Relaxed surfaces of LiNa3Si3B9 (R-3m)

Miller indices refer to the conventional cell with roughly a = 5.0 Å, c = 56.6 Å. A slab's termination, or an adsorbate's site, needn't be the most stable one. Unless it was free, the lattice is the bulk crystal's, which may come from another functional.

A (0 1 -1 11) slab (72 B, 8 Li, 24 Na and 24 Si atoms), relaxed in r2SCAN:
128
Lattice="4.9908 0 0 2.4954 24.6337 0 0 0 31.4293" pbc="T T F"
Na 4.991 7.603 7.66
Li 2.495 10.115 7.893
B 4.991 10.136 8.287
B 4.109 9.289 9.536
B 5.873 9.289 9.536
B 4.123 11.064 9.511
B 5.859 11.064 9.511
Si 2.496 12.268 9.452
Na 4.991 19.927 9.613
Si 2.495 7.99 9.681
B 4.991 16.334 9.667
Na 2.496 22.577 9.956
Si 2.496 18.505 10.383
B 4.071 15.406 10.614
B 5.911 15.406 10.614
B 4.069 17.262 10.668
B 5.913 17.262 10.668
B 4.991 10.171 10.774
Si 2.496 14.199 10.79
Na 2.496 5.006 10.919
B 4.991 22.405 10.872
Li 4.991 7.61 11.198
Na 4.991 12.919 11.601
B 2.495 7.612 11.698
Na 2.495 10.619 11.749
B 4.991 16.302 11.799
B 4.121 21.387 11.987
B 5.86 21.387 11.987
Si 2.496 20.163 12.064
B 4.086 23.16 12.173
B 5.896 23.16 12.173
Si 2.496 24.402 12.463
B 2.496 13.539 12.748
Si 4.991 9.649 12.776
Si 4.991 5.373 12.916
B 1.613 6.674 12.87
B 3.378 6.674 12.87
Na 2.496 16.871 12.885
B 1.623 8.424 12.985
B 3.368 8.424 12.985
Na 4.991 19.057 12.986
B 4.991 22.168 13.307
Si 4.991 15.566 13.736
Na 4.991 2.45 13.806
Li 2.496 22.017 13.832
B 1.622 12.627 13.953
B 3.369 12.627 13.953
B 1.624 14.378 14.012
B 3.367 14.378 14.012
B 2.496 19.582 14.039
Na 2.496 0.143 14.17
B 2.495 7.486 14.167
Si 4.991 11.446 14.257
Li 2.495 4.936 14.465
B 4.991 4.909 14.929
Na 4.991 7.945 15.121
Na 2.495 10.236 15.159
B 2.495 13.446 15.219
B 3.367 18.587 15.166
B 6.615 18.587 15.166
Si 4.991 17.345 15.296
Si 4.991 21.644 15.334
B 3.38 20.334 15.371
B 6.602 20.334 15.371
Si 2.495 2.598 16.095
B 0.884 3.908 16.058
B 4.106 3.908 16.058
Si 2.495 6.897 16.133
B 4.991 10.796 16.21
B 0.871 5.656 16.263
B 4.12 5.655 16.263
Na 4.991 14.006 16.27
Na 2.496 16.297 16.308
B 2.496 19.333 16.5
Li 4.991 19.306 16.965
Si 2.495 12.796 17.172
B 4.991 16.756 17.263
Na 4.99 24.099 17.259
B 4.991 4.66 17.391
B 4.12 9.864 17.417
B 5.862 9.864 17.417
B 4.118 11.615 17.477
B 5.864 11.615 17.477
Li 4.991 2.225 17.598
Na 2.495 21.792 17.623
Si 2.495 8.676 17.694
B 2.495 2.074 18.122
Na 2.495 5.185 18.444
B 4.119 15.819 18.445
B 5.863 15.819 18.445
Na 4.99 7.371 18.544
Si 2.495 18.869 18.514
B 4.108 17.569 18.56
B 5.873 17.569 18.56
B 4.991 10.703 18.681
Si 2.495 14.593 18.654
Si 2.495 24.474 18.966
B 1.59 1.082 19.257
B 3.4 1.082 19.257
B 1.626 2.855 19.443
B 3.365 2.855 19.443
Si 4.991 4.079 19.365
B 2.495 7.94 19.63
Na 4.991 13.623 19.68
B 4.991 16.63 19.732
Na 2.495 11.323 19.828
Li 2.496 16.632 20.231
Na 4.991 19.236 20.51
B 2.495 1.837 20.557
Si 4.991 10.043 20.639
B 2.495 14.071 20.655
B 1.573 6.98 20.761
B 3.417 6.98 20.761
B 1.575 8.836 20.815
B 3.415 8.836 20.815
Si 4.99 5.737 21.047
Na 4.991 1.665 21.473
Si 4.991 16.252 21.748
Na 2.495 4.315 21.817
B 2.495 7.908 21.762
B 1.627 13.178 21.919
B 3.364 13.178 21.919
B 1.613 14.953 21.893
B 3.377 14.953 21.894
Si 4.991 11.974 21.977
B 2.495 14.106 23.142
Li 4.991 14.127 23.536
Na 2.495 16.639 23.769
